Relaxed crystal structures

CH3OSCl (P21/c), relaxed in r2SCAN+D4:
{"group": "P2_1/c", "cell": {"a": 5.226, "b": 8.183, "c": 10.234, "beta": 120.96}, "sites": [["C", "4e", 0.1252, 0.1489, 0.3987], ["H", "4e", -0.0002, 0.733, 0.0726], ["H", "4e", 0.1748, 0.0352, 0.4619], ["H", "4e", 0.3307, 0.205, 0.4172], ["O", "4e", 0.164, 0.7376, 0.8781], ["S", "4e", 0.0866, 0.6035, 0.3001], ["Cl", "4e", 0.4748, 0.5152, 0.3002]]}

(C4H8O2)(Cl2) (C2/m), relaxed in r2SCAN+D4:
{"group": "C2/m", "cell": {"a": 9.158, "b": 8.715, "c": 4.053, "beta": 92.79}, "sites": [["O", "4i", 0.1255, 0, 0.213], ["C", "8j", 0.0821, 0.1346, 0.0322], ["H", "8j", 0.1372, 0.1372, 0.7985], ["H", "8j", 0.1161, 0.233, 0.1828], ["Cl", "4i", 0.3925, 0, 0.4071]]}

CNCl (Pmmn), relaxed in r2SCAN+D4:
{"group": "Pmmn", "origin": 2, "cell": {"a": 5.424, "b": 3.859, "c": 5.671}, "sites": [["Cl", "2a", 0.25, 0.25, 0.1509], ["C", "2a", 0.25, 0.25, 0.435], ["N", "2a", 0.25, 0.25, 0.6393]]}

CNCl (C2/c), relaxed in r2SCAN+D4:
{"group": "C2/c", "cell": {"a": 12.853, "b": 7.417, "c": 7.436, "beta": 119.85}, "sites": [["C", "4e", 0, 0.3444, 0.25], ["Cl", "4e", 0, 0.5747, 0.25], ["N", "4e", 0, 0.9875, 0.25], ["C", "8f", 0.0892, 1.0858, 0.2607], ["Cl", "8f", 0.2079, 0.9699, 0.2747], ["N", "8f", 0.0952, 0.2642, 0.2606]]}

C3O3N3Cl3 (C2/c), relaxed in r2SCAN+D4:
{"group": "C2/c", "cell": {"a": 14.396, "b": 8.377, "c": 8.092, "beta": 129.52}, "sites": [["N", "4e", 0, 0.3216, 0.25], ["Cl", "4e", 0, 0.5233, 0.25], ["C", "4e", 0, 0.9894, 0.25], ["O", "4e", 0, 0.846, 0.25], ["N", "8f", 0.082, 0.0814, 0.2541], ["Cl", "8f", 0.1874, 0.9799, 0.2657], ["C", "8f", 0.0896, 0.2475, 0.2583], ["O", "8f", 0.1651, 0.3185, 0.2673]]}

CNCl3 (P212121), relaxed in r2SCAN+D4:
{"group": "P2_12_12_1", "cell": {"a": 6.177, "b": 6.64, "c": 11.388}, "sites": [["N", "4a", 0.0944, 0.218, 0.1783], ["Cl", "4a", 0.2683, 0.256, 0.064], ["C", "4a", 0.1575, 0.2809, 0.278], ["Cl", "4a", 0.393, 0.4028, 0.3119], ["Cl", "4a", 0.9903, 0.2362, 0.3948]]}

(CO2)(Cl2) (R-3m), relaxed in r2SCAN+D4:
{"group": "R-3m", "cell": {"a": 5.912, "c": 10.116}, "sites": [["C", "3a", 0, 0, 0], ["O", "6c", 0, 0, 0.1147], ["Cl", "6c", 0, 0, 0.4016]]}

(CO2)(Cl2) (C2/m), relaxed in r2SCAN+D4:
{"group": "C2/m", "cell": {"a": 8.475, "b": 5.656, "c": 4.309, "beta": 99.37}, "sites": [["C", "2a", 0, 0, 0], ["O", "4i", 0.1081, 0, 0.8658], ["Cl", "4i", 0.3981, 0, 0.5872]]}

(CNCl)2(CO2) (P-3m1), relaxed in r2SCAN+D4:
{"group": "P-3m1", "cell": {"a": 5.773, "c": 5.7}, "sites": [["Cl", "2d", "1/3", "2/3", 0.1099], ["C", "2d", "1/3", "2/3", 0.3921], ["N", "2d", "1/3", "2/3", 0.5955], ["C", "1b", 0, 0, 0.5], ["O", "2c", 0, 0, 0.2963]]}

CNCl (P-3m1), relaxed in r2SCAN+D4:
{"group": "P-3m1", "cell": {"a": 5.712, "c": 5.688}, "sites": [["Cl", "2d", "1/3", "2/3", 0.1517], ["C", "2d", "1/3", "2/3", 0.435], ["N", "2d", "1/3", "2/3", 0.6387]]}

(CNCl)2(CO2) (C2/m), relaxed in r2SCAN+D4:
{"group": "C2/m", "cell": {"a": 12.098, "b": 5.049, "c": 5.686, "beta": 108.1}, "sites": [["C", "2a", 0, 0, 0], ["C", "4i", 0.3415, 0, 0.1301], ["O", "4i", 0.0069, 0, 0.2083], ["N", "4i", 0.342, 0, 0.9265], ["Cl", "4i", 0.3412, 0, 0.4128]]}

(CNCl)3(CO2) (Pmm2), relaxed in r2SCAN+D4:
{"group": "Pmm2", "cell": {"a": 7.82, "b": 5.105, "c": 5.681}, "sites": [["C", "1a", 0, 0, 0], ["O", "1a", 0, 0, 0.2047], ["O", "1a", 0, 0, 0.7959], ["N", "2f", 0.2367, 0.5, 0.0247], ["C", "2f", 0.2372, 0.5, 0.2287], ["Cl", "2f", 0.2361, 0.5, 0.512], ["N", "1c", 0.5, 0, 0.2989], ["C", "1c", 0.5, 0, 0.095], ["Cl", "1c", 0.5, 0, 0.8115]]}

(CNCl)3(CO2) (Pmm2), relaxed in r2SCAN:
{"group": "Pmm2", "cell": {"a": 8.433, "b": 5.01, "c": 5.726}, "sites": [["C", "1a", 0, 0, 0], ["O", "1a", 0, 0, 0.2031], ["O", "1a", 0, 0, 0.7975], ["N", "2f", 0.2332, 0.5, 0.0273], ["C", "2f", 0.2328, 0.5, 0.2298], ["Cl", "2f", 0.2305, 0.5, 0.511], ["N", "1c", 0.5, 0, 0.2983], ["C", "1c", 0.5, 0, 0.0959], ["Cl", "1c", 0.5, 0, 0.8144]]}

(CNCl)3(CO2) (Imm2), relaxed in r2SCAN+D4:
{"group": "Imm2", "cell": {"a": 9.125, "b": 6.245, "c": 7.442}, "sites": [["C", "2a", 0, 0, 0.172], ["Cl", "2a", 0, 0, 0.401], ["N", "2a", 0, 0, 0.8164], ["C", "4c", 0.1216, 0, 0.9145], ["Cl", "4c", 0.2817, 0, 0.7955], ["N", "4c", 0.1304, 0, 0.092], ["C", "2b", 0.5, 0, 0.291], ["O", "2b", 0.5, 0, 0.1358], ["O", "2b", 0.5, 0, 0.4478]]}

(CNCl)3(CO2) (C2/m), relaxed in r2SCAN+D4:
{"group": "C2/m", "cell": {"a": 7.407, "b": 12.812, "c": 9.683, "beta": 111.29}, "sites": [["C", "4i", 0.3957, 0, 0.3163], ["Cl", "4i", 0.6276, 0, 0.3156], ["N", "4i", 0.038, 0, 0.3141], ["C", "8j", 0.137, 0.0867, 0.3159], ["Cl", "8j", 0.0233, 0.2022, 0.3172], ["N", "8j", 0.3167, 0.0925, 0.3172], ["C", "4g", 0, 0.3649, 0], ["O", "8j", 0.1569, 0.3655, 0.0002]]}
